Relaxed point defects in SrBiSn2 (R-3m)

Each is one defect in a periodic cell, named by the atoms that it adds and removes. Nearby atoms may have rearranged, and its site needn't be the most stable one. Unless it was free, the lattice is the bulk crystal's, which may come from another functional.

One Bi vacancy (Bi11Sn24Sr12), relaxed in r2SCAN+rVV10:
47
Lattice="-7.0571 -4.0744 8.4163 0 8.1488 8.4163 -7.0571 4.0744 -8.4163" pbc="T T T"
Sn -5.022 2.959 -5.682
Sn -7.059 6.382 -5.606
Sn -9.058 2.862 -5.535
Sr -7.061 4.09 -2.924
Sr -14.094 0 0
Sr -7.077 0 0
Bi -3.529 0 0
Bi -12.31 3.04 -0.017
Bi -8.861 3.04 -0.017
Bi -5.29 3.015 0.005
Bi -1.767 3.015 0.005
Bi -7.057 6.112 0
Sr -3.529 6.083 -0.008
Sn -9.092 -1.116 2.734
Sn -7.055 2.308 2.811
Sn -12.593 4.938 2.813
Sn -8.579 4.938 2.813
Sn -5.541 4.935 2.799
Sn -1.516 4.935 2.799
Sn -10.586 8.399 2.824
Sn -3.529 8.472 2.773
Sn -5.056 -1.212 2.882
Sr -10.586 2.056 2.922
Sr -7.053 8.134 2.924
Sr -3.529 2 2.992
Sr -3.529 6.148 5.424
Sr -7.053 0.015 5.493
Sr -10.586 6.093 5.494
Sn -5.056 9.361 5.535
Sn -10.586 -0.25 5.592
Sn -3.529 -0.323 5.644
Sn -12.593 3.211 5.603
Sn -8.579 3.211 5.603
Sn -5.541 3.213 5.617
Sn -1.516 3.213 5.617
Sn -7.055 5.841 5.606
Sn -9.092 9.264 5.682
Bi -7.057 2.037 8.416
Sr -3.529 2.066 8.425
Bi -12.31 5.108 8.433
Bi -8.861 5.108 8.433
Bi -5.29 5.134 8.411
Bi -1.767 5.134 8.411
Sr -7.061 4.059 11.34
Sn -7.059 1.766 14.022
Sn -9.058 5.287 13.951
Sn -5.022 5.19 14.098
